Relaxed crystal structures

Ca3NiMnO6 (R-3c), relaxed in r2SCAN+U:
{"group": "R-3c", "cell": {"a": 9.104, "c": 10.544}, "sites": [["Ca", "18e", 0.362, 0, 0.25], ["Ni", "6a", 0, 0, 0.25], ["Mn", "6b", 0, 0, 0], ["O", "36f", 0.0302, 0.1799, 0.3916]]}

NiRh2O4 (Imma), relaxed in r2SCAN+U:
{"group": "Imma", "cell": {"a": 5.981, "b": 6.224, "c": 8.27}, "sites": [["Ni", "4e", 0, 0.25, 0.6353], ["Rh", "4a", 0, 0, 0], ["Rh", "4c", 0.25, 0.25, 0.25], ["O", "8h", 0, 0.0285, 0.2469], ["O", "8i", 0.2266, 0.25, 0.0028]]}

Ni13RuO14 (R-3), relaxed in r2SCAN+U:
{"group": "R-3", "cell": {"a": 7.865, "c": 14.521}, "sites": [["Ru", "3a", 0, 0, 0], ["Ni", "3b", 0, 0, 0.5], ["Ni", "18f", 0.2872, 0.857, -0.0003], ["Ni", "18f", 0.1882, 0.2387, 0.1663], ["O", "6c", 0, 0, 0.2493], ["O", "18f", 0.2443, 0.049, 0.0849], ["O", "18f", 0.3795, 0.4757, 0.0832]]}

Ni23RuO24 (P-3m1), relaxed in r2SCAN+U:
{"group": "P-3m1", "cell": {"a": 5.932, "c": 14.51}, "sites": [["Ru", "1a", 0, 0, 0], ["Ni", "3e", 0.5, 0, 0], ["Ni", "2d", "1/3", "2/3", 0.1698], ["Ni", "6i", 0.8328, 0.1672, 0.1679], ["Ni", "2d", "2/3", "1/3", 0.3343], ["Ni", "6i", 0.1664, 0.8336, 0.3341], ["Ni", "1b", 0, 0, 0.5], ["Ni", "3f", 0.5, 0, 0.5], ["O", "2d", "2/3", "1/3", 0.0835], ["O", "6i", 0.1701, 0.8299, 0.0862], ["O", "2c", 0, 0, 0.2507], ["O", "6i", 0.5002, 0.4998, 0.2514], ["O", "2d", "1/3", "2/3", 0.417], ["O", "6i", 0.8334, 0.1666, 0.4171]]}

LiNi12IrO14 (R-3), relaxed in r2SCAN+U:
{"group": "R-3", "cell": {"a": 7.851, "c": 14.525}, "sites": [["Ir", "3a", 0, 0, 0], ["Li", "3b", 0, 0, 0.5], ["Ni", "18f", 0.2891, 0.8546, 0.0014], ["Ni", "18f", 0.1902, 0.2441, 0.1677], ["O", "6c", 0, 0, 0.2485], ["O", "18f", 0.2352, 0.048, 0.0838], ["O", "18f", 0.3799, 0.4694, 0.0815]]}

Ni23RuO24 (C2/m), relaxed in r2SCAN+U:
{"group": "C2/m", "cell": {"a": 9.818, "b": 8.901, "c": 10.28, "beta": 100.07}, "sites": [["Ru", "2a", 0, 0, 0], ["Ni", "4g", 0, 0.3341, 0], ["Ni", "2c", 0, 0, 0.5], ["Ni", "4h", 0, 0.3333, 0.5], ["Ni", "4i", 0.251, 0, 0.3777], ["Ni", "8j", 0.2497, 0.3331, 0.3748], ["Ni", "4i", 0.2512, 0, 0.8745], ["Ni", "8j", 0.2507, 0.3343, 0.8738], ["Ni", "4i", 0.4994, 0, 0.25], ["Ni", "8j", 0.4994, 0.3327, 0.2513], ["O", "4i", 0.1273, 0, 0.1926], ["O", "8j", 0.1242, 0.333, 0.1877], ["O", "4i", 0.1254, 0, 0.6874], ["O", "8j", 0.1252, 0.3337, 0.6866], ["O", "4i", 0.3754, 0, 0.5633], ["O", "8j", 0.3749, 0.3332, 0.5617], ["O", "4i", 0.3745, 0, 0.0627], ["O", "8j", 0.3721, 0.3296, 0.0645]]}

LiNi16IrO18 (P312), relaxed in r2SCAN+U:
{"group": "P312", "cell": {"a": 5.13, "c": 14.546}, "sites": [["Ir", "1a", 0, 0, 0], ["Li", "1c", "1/3", "2/3", 0], ["Ni", "1e", "2/3", "1/3", 0], ["Ni", "6l", 0.3328, -0.0025, 0.1687], ["Ni", "6l", 0.667, 0.0004, 0.3343], ["Ni", "1b", 0, 0, 0.5], ["Ni", "1d", "1/3", "2/3", 0.5], ["Ni", "1f", "2/3", "1/3", 0.5], ["O", "6l", 0.6792, 0.0097, 0.0861], ["O", "2g", 0, 0, 0.2518], ["O", "2h", "1/3", "2/3", 0.2511], ["O", "2i", "2/3", "1/3", 0.2515], ["O", "6l", 0.3333, -0.0001, 0.4172]]}

Cu3Ni2TaO6 (C2/m), relaxed in r2SCAN+U:
{"group": "C2/m", "cell": {"a": 5.269, "b": 9.106, "c": 6.047, "beta": 106.88}, "sites": [["Ta", "2a", 0, 0, 0], ["Ni", "4g", 0, 0.3334, 0], ["Cu", "2d", 0, 0.5, 0.5], ["Cu", "4h", 0, 0.1708, 0.5], ["O", "4i", 0.3817, 0, 0.1833], ["O", "8j", 0.901, 0.161, 0.1835]]}

CuNi16IrO18 (P312), relaxed in r2SCAN+U:
{"group": "P312", "cell": {"a": 5.146, "c": 14.604}, "sites": [["Ir", "1a", 0, 0, 0], ["Cu", "1c", "1/3", "2/3", 0], ["Ni", "1e", "2/3", "1/3", 0], ["Ni", "6l", 0.3324, -0.0042, 0.171], ["Ni", "6l", 0.6672, 0.0007, 0.3355], ["Ni", "1b", 0, 0, 0.5], ["Ni", "1d", "1/3", "2/3", 0.5], ["Ni", "1f", "2/3", "1/3", 0.5], ["O", "6l", 0.6884, 0.018, 0.0886], ["O", "2g", 0, 0, 0.2537], ["O", "2h", "1/3", "2/3", 0.2528], ["O", "2i", "2/3", "1/3", 0.253], ["O", "6l", 0.3334, -0.0002, 0.4177]]}

LiNi16IrO18 (Cm), relaxed in r2SCAN+U:
{"group": "Cm", "cell": {"a": 5.135, "b": 8.908, "c": 14.509, "beta": 90.09}, "sites": [["Ir", "2a", 0.0013, 0, 0.0018], ["Ni", "4b", -0.003, 0.3349, 0.0043], ["Li", "2a", 0.329, 0, 0.1764], ["Ni", "4b", 0.3323, 0.3331, 0.1728], ["Ni", "2a", 0.6635, 0, 0.3332], ["Ni", "4b", 0.6667, 0.3344, 0.3333], ["Ni", "2a", -0.0007, 0, 0.4993], ["Ni", "4b", -0.0002, 0.3332, 0.4993], ["Ni", "2a", 0.3337, 0, 0.6652], ["Ni", "4b", 0.3336, 0.3333, 0.6652], ["Ni", "2a", 0.668, 0, 0.831], ["Ni", "4b", 0.6673, 0.3333, 0.8309], ["O", "2a", 0.675, 0, 0.0828], ["O", "4b", 0.6575, 0.33, 0.0817], ["O", "2a", -0.0084, 0, 0.2528], ["O", "4b", 0.0022, 0.3299, 0.2527], ["O", "2a", 0.3327, 0, 0.4183], ["O", "4b", 0.3327, 0.3333, 0.4188], ["O", "2a", 0.6665, 0, 0.5845], ["O", "4b", 0.6667, 0.3334, 0.5845], ["O", "2a", 0.0007, 0, 0.7504], ["O", "4b", 0.0006, 0.3333, 0.7504], ["O", "2a", 0.3339, 0, 0.9157], ["O", "4b", 0.3359, 0.3341, 0.9163]]}

LiNi16IrO18 (P-31m), relaxed in r2SCAN+U:
{"group": "P-31m", "cell": {"a": 5.145, "c": 14.525}, "sites": [["Ir", "1a", 0, 0, 0], ["Ni", "2c", "1/3", "2/3", 0], ["Li", "1b", 0, 0, 0.5], ["Ni", "2d", "1/3", "2/3", 0.5], ["Ni", "6k", 0.3332, 0, 0.173], ["Ni", "6k", 0.6695, 0, 0.3392], ["O", "6k", 0.6685, 0, 0.0826], ["O", "2e", 0, 0, 0.2494], ["O", "4h", "1/3", "2/3", 0.2486], ["O", "6k", 0.3405, 0, 0.4151]]}
